Relaxed structures: CdTe/Zn0.375Cd0.5625Mg0.0625Te on CdTe(110)

Each layer is strained to the substrate's lattice, and an alloy is one quasirandom cell.

Bulk Zn0.375Cd0.5625Mg0.0625Te, strained in its (110) plane (9 Cd, 1 Mg, 16 Te and 6 Zn atoms), relaxed in r2SCAN+rVV10:
32
Lattice="9.232 0 0 0 13.056 0 0 0 8.7965" pbc="T T T"
Zn 0.003 6.447 1.135
Zn 4.627 6.462 1.142
Te 2.18 11.55 1.123
Te 7.038 11.541 1.135
Cd 4.608 0.019 1.163
Zn 9.218 0.06 1.152
Te 2.314 5.016 1.187
Te 6.928 5.006 1.185
Te 9.231 1.796 3.193
Te 4.653 8.132 3.2
Mg 6.978 9.727 3.248
Te 4.613 1.914 3.293
Zn 2.274 3.328 3.253
Zn 6.955 3.32 3.254
Te 9.211 8.008 3.299
Cd 2.273 9.689 3.26
Cd 4.619 0.025 5.426
Cd 9.231 0.019 5.428
Te 2.191 4.9 5.406
Te 7.036 4.892 5.408
Cd 4.615 6.429 5.471
Zn 9.226 6.439 5.463
Te 2.311 11.414 5.495
Te 6.924 11.402 5.464
Te 4.614 1.701 7.694
Cd 2.269 3.286 7.737
Cd 6.962 3.278 7.736
Te 9.228 7.939 7.699
Cd 6.964 9.706 7.745
Te 0 1.586 7.788
Te 4.616 8.059 7.806
Cd 2.263 9.695 7.756

A superlattice of the two layers (50 Cd, 2 Mg, 64 Te and 12 Zn atoms), relaxed in r2SCAN:
128
Lattice="9.232 0 0 0 13.056 0 0 0 36.057" pbc="T T T"
Te 2.305 4.895 1.214
Te 6.925 4.896 1.218
Cd -0.001 6.527 1.153
Cd 4.615 6.522 1.21
Te 2.303 11.373 1.193
Te 6.927 11.373 1.182
Cd -0.001 13.013 1.208
Cd 4.615 13.012 1.186
Te -0.001 1.599 3.51
Te 4.615 1.593 3.498
Cd 2.309 3.231 3.504
Cd 6.921 3.23 3.506
Te 4.616 8.143 3.524
Te 9.231 8.139 3.481
Cd 2.307 9.77 3.519
Cd 6.924 9.771 3.512
Te 2.307 4.869 5.809
Te 6.924 4.869 5.81
Cd -0.001 6.504 5.794
Cd 4.616 6.5 5.824
Te 2.306 11.401 5.823
Te 6.925 11.4 5.82
Cd -0.001 13.034 5.827
Cd 4.616 13.03 5.815
Te 0 1.609 8.135
Te 4.616 1.614 8.115
Cd 2.306 3.243 8.121
Cd 6.926 3.243 8.121
Te 0 8.125 8.116
Te 4.616 8.13 8.135
Cd 2.306 9.761 8.124
Cd 6.926 9.761 8.124
Te 2.307 4.868 10.433
Te 6.926 4.869 10.432
Cd 0 6.504 10.438
Cd 4.616 6.499 10.446
Te 2.307 11.401 10.425
Te 6.926 11.399 10.428
Cd 0 13.035 10.445
Cd 4.617 13.03 10.415
Te 4.617 1.6 12.724
Cd 2.307 3.234 12.739
Cd 6.926 3.234 12.738
Te 0.001 8.139 12.747
Cd 2.309 9.767 12.726
Cd 6.924 9.768 12.733
Te 0 1.595 12.766
Te 4.616 8.136 12.75
Te 2.304 4.892 15.028
Te 6.929 4.895 15.024
Cd 4.618 13.01 15.022
Cd 0.001 6.53 15.072
Cd 4.616 6.526 15.075
Te 2.31 11.367 15.053
Te 6.927 11.367 15.062
Cd 0.003 13.013 15.075
Te 4.618 1.672 17.262
Cd 2.29 3.28 17.349
Cd 6.945 3.278 17.341
Te 0.001 1.6 17.382
Te 4.619 8.093 17.435
Cd 2.293 9.747 17.379
Cd 6.944 9.749 17.388
Te 0.004 8.056 17.463
Te 2.188 11.596 19.538
Cd 4.615 0.056 19.578
Zn 9.218 0.093 19.559
Te 2.321 5.022 19.596
Te 6.935 5.016 19.59
Zn 0.015 6.461 19.598
Zn 4.634 6.474 19.55
Te 7.036 11.576 19.574
Te -0.001 1.82 21.605
Te 4.645 8.15 21.605
Te 4.617 1.941 21.708
Zn 2.277 3.348 21.671
Zn 6.957 3.348 21.669
Te 9.205 8.03 21.749
Cd 2.266 9.717 21.662
Mg 6.964 9.737 21.671
Cd 9.229 0.038 23.836
Cd 4.623 0.05 23.842
Te 2.192 4.92 23.825
Te 7.031 4.914 23.826
Cd 4.612 6.457 23.882
Zn 9.224 6.453 23.899
Te 2.314 11.438 23.903
Te 6.923 11.419 23.877
Te 4.617 1.717 26.119
Te 0 7.965 26.122
Te 0 1.609 26.196
Cd 2.274 3.307 26.158
Cd 6.959 3.303 26.156
Te 4.617 8.089 26.214
Cd 2.264 9.726 26.17
Cd 6.967 9.733 26.166
Zn 0.014 6.47 28.346
Te 2.18 11.574 28.34
Cd 4.612 0.041 28.392
Zn 9.216 0.083 28.356
Te 2.324 5.042 28.405
Te 6.929 5.036 28.402
Zn 4.633 6.505 28.352
Te 7.039 11.555 28.363
Te 9.229 1.831 30.388
Te 4.644 8.166 30.411
Te 4.616 1.942 30.522
Zn 2.277 3.352 30.473
Zn 6.954 3.352 30.474
Te 9.203 8.035 30.502
Cd 2.264 9.725 30.491
Mg 6.964 9.747 30.484
Cd 9.226 0.067 32.624
Te 2.19 4.912 32.634
Te 7.027 4.904 32.639
Cd 4.62 0.075 32.672
Cd 4.61 6.438 32.661
Zn 9.219 6.451 32.65
Te 2.308 11.478 32.71
Te 6.922 11.458 32.671
Te 9.228 8.038 34.805
Te 4.614 8.125 34.941
Cd 2.279 9.733 34.941
Cd 6.949 9.74 34.927
Te 9.23 1.624 34.985
Te 4.614 1.672 34.999
Cd 2.285 3.281 34.955
Cd 6.943 3.278 34.963
